Relaxed structures from a DFT study of Mo on Si's site paired with one Si vacancy in Mo3Si (Pm-3n)

They can include metastable forms and reference structures, such as a clean host or a free molecule. Learned potentials proposed many of the starting structures, and made any amorphous part.

A periodic cell (Mo97Si30), relaxed in r2SCAN:
127
Lattice="9.7678 9.7678 0 9.7678 0 9.7678 9.7678 0 -9.7678" pbc="T T T"
Si 19.524 9.757 -9.757
Mo 12.378 2.299 -7.387
Mo 8.664 0.003 -7.332
Mo 13.435 4.91 -7.341
Mo 15.876 4.936 -7.33
Si 17.111 7.354 -7.327
Mo 20.955 9.751 -7.348
Mo 9.779 2.446 -6.104
Mo 14.684 2.485 -6.098
Mo 14.653 7.348 -6.101
Mo 19.559 7.324 -6.101
Si 14.61 0.008 -4.909
Mo 7.339 1.221 -4.884
Mo 12.192 1.207 -4.853
Mo 12.212 3.67 -4.878
Si 9.767 4.878 -4.887
Si 14.655 4.889 -4.884
Mo 12.206 6.098 -4.893
Mo 17.098 6.109 -4.888
Mo 17.109 8.546 -4.901
Mo 21.967 8.546 -4.873
Si 19.548 9.762 -4.905
Mo 17.107 3.677 -4.847
Mo 9.774 2.437 -3.67
Mo 14.65 2.436 -3.656
Mo 14.654 7.325 -3.66
Mo 19.538 7.327 -3.661
Mo 8.549 4.887 -2.451
Si 12.205 7.319 -2.456
Mo 13.425 9.757 -2.48
Mo 15.869 9.761 -2.459
Mo 13.427 0 -2.425
Mo 15.866 0.001 -2.44
Si 7.317 2.446 -2.448
Si 12.211 2.441 -2.438
Si 17.087 2.444 -2.428
Mo 10.987 4.881 -2.439
Mo 13.428 4.877 -2.447
Mo 15.87 4.883 -2.441
Mo 18.314 4.894 -2.434
Mo 20.75 4.896 -2.447
Si 17.091 7.327 -2.445
Si 21.977 7.335 -2.44
Mo 18.307 9.765 -2.448
Mo 20.75 9.766 -2.419
Mo 9.769 2.441 -1.223
Mo 14.653 2.439 -1.208
Mo 4.863 2.476 -1.188
Mo 19.523 2.454 -1.225
Mo 9.755 7.312 -1.23
Mo 14.64 7.308 -1.229
Mo 19.533 7.329 -1.224
Mo 24.418 7.336 -1.221
Mo 2.356 1.206 -0.105
Si 14.659 0.011 0.015
Mo 7.318 1.205 -0.039
Mo 12.208 1.216 0.001
Mo 17.106 1.225 0.005
Mo 7.302 3.671 -0.029
Mo 12.215 3.655 -0.002
Mo 17.092 3.667 0.008
Mo 21.994 3.677 -0.031
Si 9.759 4.877 -0.005
Si 14.653 4.872 -0.004
Si 19.541 4.884 -0.001
Si 24.414 4.913 -0.018
Mo 7.32 6.114 0.005
Mo 12.211 6.087 0.001
Mo 17.085 6.107 0.007
Mo 21.977 6.117 0.001
Mo 12.153 8.516 -0.033
Mo 17.074 8.54 0
Mo 21.976 8.552 0.011
Mo 26.864 8.551 0.008
Si 19.516 9.765 0.013
Mo 4.768 0.05 0.148
Mo 9.793 2.441 1.214
Mo 14.657 2.44 1.228
Si 5.014 2.479 1.228
Mo 19.539 2.453 1.222
Mo 9.775 7.309 1.215
Mo 14.642 7.272 1.23
Mo 19.525 7.325 1.218
Mo 24.422 7.349 1.223
Mo 10.958 0.003 2.439
Mo 13.434 0.008 2.442
Mo 15.907 0.008 2.445
Mo 7.316 2.437 2.422
Si 12.217 2.43 2.449
Si 17.111 2.423 2.447
Mo 8.569 4.92 2.447
Mo 10.995 4.877 2.441
Mo 13.435 4.863 2.448
Mo 15.877 4.866 2.447
Mo 18.324 4.874 2.444
Mo 20.756 4.879 2.438
Si 12.24 7.343 2.442
Si 21.971 7.33 2.438
Mo 18.214 9.748 2.447
Si 17.076 7.329 2.453
Mo 15.668 9.726 2.459
Mo 9.797 2.442 3.675
Mo 14.659 2.432 3.668
Mo 14.653 7.317 3.667
Mo 19.527 7.326 3.664
Si 14.663 0.008 4.877
Mo 7.324 1.216 4.932
Mo 12.214 1.212 4.889
Mo 12.22 3.664 4.891
Mo 17.09 3.666 4.886
Si 9.777 4.889 4.885
Si 14.654 4.879 4.88
Mo 12.214 6.097 4.881
Mo 17.091 6.105 4.883
Mo 17.081 8.545 4.899
Mo 21.973 8.54 4.867
Si 19.522 9.764 4.868
Mo 9.765 2.443 6.104
Mo 14.653 2.445 6.122
Mo 14.646 7.335 6.111
Mo 19.531 7.32 6.103
Si 12.209 2.458 7.303
Mo 13.427 4.906 7.313
Mo 15.87 4.897 7.318
Si 17.087 7.328 7.328
Mo 18.311 9.762 7.338
Mo 20.747 9.759 7.296

A periodic cell (Mo97Si30), relaxed in r2SCAN:
127
Lattice="9.7678 9.7678 0 9.7678 0 9.7678 9.7678 0 -9.7678" pbc="T T T"
Mo 12.17 2.444 -7.359
Mo 13.427 4.912 -7.332
Mo 15.867 4.872 -7.329
Si 17.09 7.318 -7.327
Mo 20.752 9.721 -7.317
Mo 18.306 9.764 -7.314
Mo 9.726 2.435 -6.106
Mo 14.676 2.441 -6.1
Mo 14.656 7.328 -6.107
Mo 19.529 7.311 -6.105
Mo 7.32 1.215 -4.881
Mo 12.21 1.215 -4.855
Mo 12.207 3.667 -4.855
Mo 17.089 3.667 -4.874
Si 14.65 4.886 -4.886
Mo 12.205 6.099 -4.896
Mo 17.089 6.104 -4.891
Mo 17.09 8.542 -4.88
Mo 21.98 8.545 -4.886
Si 19.531 9.758 -4.88
Mo 9.772 2.436 -3.664
Mo 14.635 2.439 -3.668
Mo 14.654 7.323 -3.668
Mo 19.535 7.327 -3.654
Mo 18.297 4.896 -2.459
Mo 20.772 4.899 -2.467
Si 12.213 7.324 -2.453
Si 7.339 2.435 -2.443
Si 12.197 2.435 -2.432
Si 17.088 2.432 -2.448
Mo 8.548 4.881 -2.446
Mo 10.983 4.888 -2.442
Mo 13.425 4.885 -2.438
Mo 15.858 4.886 -2.444
Si 17.095 7.318 -2.444
Si 21.977 7.317 -2.444
Mo 13.445 9.757 -2.449
Mo 15.881 9.765 -2.446
Mo 18.316 9.76 -2.44
Mo 20.751 9.754 -2.434
Mo 23.192 9.762 -2.434
Mo 25.629 9.763 -2.439
Mo 4.903 2.445 -1.223
Mo 9.774 2.437 -1.208
Mo 14.626 2.444 -1.223
Mo 9.766 7.304 -1.233
Mo 14.657 7.316 -1.229
Mo 19.536 7.301 -1.217
Mo 24.416 7.32 -1.23
Si 19.54 3.134 -1.07
Mo 19.542 0.126 -0.092
Mo 21.979 3.689 -0.063
Mo 2.512 1.22 -0.043
Mo 7.343 1.214 -0.004
Mo 12.203 1.216 0.003
Mo 17.029 1.223 -0.007
Mo 7.346 3.66 -0.004
Mo 12.199 3.656 0.005
Mo 17.101 3.685 -0.029
Si 9.772 4.88 0.017
Si 14.658 4.879 -0.001
Mo 7.333 6.103 0.001
Mo 12.208 6.1 0.006
Mo 17.116 6.103 -0.005
Mo 21.955 6.104 0.004
Mo 12.238 8.532 -0.008
Mo 17.1 8.534 -0.005
Mo 21.972 8.536 0
Mo 26.837 8.534 -0.012
Si 19.539 9.748 0.009
Si 14.677 9.759 -0.008
Si 24.403 9.763 -0.001
Mo 4.935 2.447 1.216
Mo 9.768 2.438 1.243
Mo 14.634 2.445 1.221
Mo 19.485 2.412 1.181
Mo 9.761 7.305 1.219
Mo 14.664 7.311 1.213
Mo 19.529 7.302 1.203
Mo 24.421 7.323 1.213
Mo 6.102 0.001 2.433
Mo 8.546 0.006 2.443
Mo 10.987 0.003 2.445
Mo 13.432 0.002 2.431
Mo 15.872 -0.001 2.437
Si 17.081 2.445 2.427
Mo 13.439 4.876 2.437
Mo 15.884 4.877 2.434
Mo 18.322 4.875 2.406
Mo 20.743 4.928 2.413
Si 12.214 7.306 2.441
Si 17.1 7.322 2.434
Si 21.975 7.337 2.434
Mo 13.436 9.733 2.434
Si 7.348 2.436 2.452
Si 12.195 2.437 2.451
Mo 8.544 4.865 2.458
Mo 10.991 4.869 2.457
Mo 19.529 7.336 3.649
Mo 9.769 2.433 3.735
Mo 14.653 2.44 3.662
Mo 14.66 7.314 3.66
Si 9.768 0.004 4.871
Mo 7.313 1.216 4.884
Mo 12.224 1.218 4.875
Mo 12.218 3.664 4.886
Mo 17.09 3.661 4.886
Si 9.77 4.859 4.902
Si 14.653 4.879 4.874
Si 19.529 4.885 4.859
Mo 12.216 6.104 4.872
Mo 17.095 6.098 4.878
Mo 17.088 8.538 4.873
Mo 21.984 8.54 4.867
Si 14.651 9.758 4.884
Si 24.419 9.766 4.876
Mo 14.656 2.44 6.102
Mo 14.652 7.321 6.1
Mo 19.535 7.324 6.097
Mo 9.769 2.416 6.234
Si 12.211 2.429 7.303
Mo 13.448 4.889 7.316
Mo 15.881 4.881 7.321
Si 17.091 7.325 7.316
Mo 18.299 9.764 7.277
Mo 20.768 9.759 7.269
Si 14.654 4.887 9.759

A periodic cell (Mo97Si30), relaxed in r2SCAN:
127
Lattice="9.7678 9.7678 0 9.7678 0 9.7678 9.7678 0 -9.7678" pbc="T T T"
Mo 12.146 2.429 -7.375
Mo 13.444 4.908 -7.329
Mo 15.871 4.877 -7.328
Si 17.086 7.309 -7.323
Mo 18.313 9.727 -7.261
Mo 20.758 9.727 -7.261
Si 9.768 2.436 -6.513
Mo 14.675 2.442 -6.102
Mo 14.647 7.326 -6.101
Mo 19.535 7.301 -6.099
Si 14.648 0.005 -4.885
Mo 7.339 1.215 -4.857
Mo 12.196 1.215 -4.857
Mo 12.186 3.666 -4.876
Mo 17.101 3.666 -4.875
Si 9.767 4.899 -4.869
Si 14.64 4.877 -4.89
Mo 12.206 6.109 -4.896
Mo 17.092 6.1 -4.888
Mo 17.084 8.537 -4.876
Mo 21.986 8.537 -4.876
Si 19.535 9.754 -4.85
Mo 9.767 2.438 -3.799
Mo 14.64 2.443 -3.669
Mo 14.65 7.324 -3.666
Mo 19.535 7.319 -3.658
Si 7.349 2.443 -2.452
Si 12.185 2.443 -2.452
Mo 8.544 4.894 -2.453
Mo 10.991 4.894 -2.453
Mo 15.866 4.893 -2.455
Si 17.1 2.454 -2.448
Mo 13.43 4.887 -2.446
Mo 18.311 4.905 -2.442
Mo 20.759 4.905 -2.443
Si 12.213 7.327 -2.446
Si 17.093 7.326 -2.437
Si 21.977 7.326 -2.437
Mo 13.433 9.765 -2.448
Mo 15.871 9.766 -2.439
Mo 18.313 9.755 -2.441
Mo 20.757 9.755 -2.441
Mo 23.199 9.766 -2.439
Mo 25.637 9.765 -2.448
Mo 9.767 2.441 -1.295
Mo 4.909 2.448 -1.226
Mo 14.625 2.448 -1.226
Mo 9.767 7.318 -1.226
Mo 14.656 7.322 -1.227
Mo 19.535 7.325 -1.221
Mo 24.415 7.322 -1.227
Mo 19.535 2.466 -1.056
Si 9.767 0.022 -0.007
Mo 2.504 1.228 -0.041
Mo 7.341 1.224 -0.014
Mo 12.194 1.224 -0.014
Mo 17.031 1.228 -0.041
Mo 7.347 3.667 -0.015
Mo 12.187 3.667 -0.015
Mo 17.083 3.674 -0.04
Mo 21.987 3.674 -0.04
Si 4.889 4.883 -0.006
Si 9.767 4.87 -0.016
Si 14.645 4.883 -0.006
Si 19.535 4.879 0.015
Mo 7.329 6.107 -0.001
Mo 12.206 6.107 -0.001
Mo 17.1 6.11 0.008
Mo 21.97 6.11 0.008
Mo 12.234 8.541 0.012
Mo 17.099 8.549 0.004
Mo 21.971 8.55 0.004
Mo 26.836 8.54 0.012
Si 14.674 9.764 -0.002
Si 24.396 9.764 -0.002
Mo 19.535 0.132 0.081
Mo 4.933 2.45 1.214
Mo 9.767 2.445 1.22
Mo 14.601 2.45 1.214
Mo 9.767 7.285 1.212
Mo 14.66 7.319 1.217
Mo 24.41 7.319 1.217
Mo 19.535 7.351 1.214
Mo 6.109 0.007 2.437
Mo 8.552 0.008 2.442
Mo 10.983 0.008 2.442
Mo 13.426 0.007 2.437
Si 7.343 2.441 2.442
Si 12.192 2.441 2.442
Mo 17.157 2.429 2.393
Mo 8.55 4.875 2.443
Mo 10.985 4.875 2.443
Mo 13.432 4.877 2.439
Mo 15.859 4.908 2.439
Mo 18.321 4.897 2.448
Mo 20.749 4.897 2.447
Si 12.217 7.309 2.445
Si 17.097 7.334 2.439
Si 21.974 7.334 2.439
Mo 13.445 9.742 2.439
Mo 25.626 9.742 2.44
Mo 9.767 2.441 3.677
Mo 14.627 2.442 3.666
Mo 14.656 7.326 3.666
Mo 19.535 7.347 3.663
Si 9.767 0.027 4.89
Si 14.655 0.005 4.883
Mo 7.33 1.222 4.894
Mo 12.205 1.221 4.894
Mo 12.202 3.666 4.893
Mo 17.117 3.666 4.892
Si 9.767 4.86 4.895
Si 14.662 4.877 4.878
Mo 12.21 6.1 4.88
Mo 17.097 6.109 4.872
Mo 17.094 8.547 4.874
Mo 21.976 8.547 4.874
Mo 14.662 2.443 6.099
Mo 14.652 7.324 6.102
Mo 19.535 7.345 6.109
Mo 9.767 2.445 6.213
Si 12.202 2.454 7.32
Mo 13.436 4.893 7.313
Mo 15.872 4.887 7.322
Si 17.089 7.327 7.322
Mo 18.311 9.755 7.317
Mo 20.759 9.755 7.317
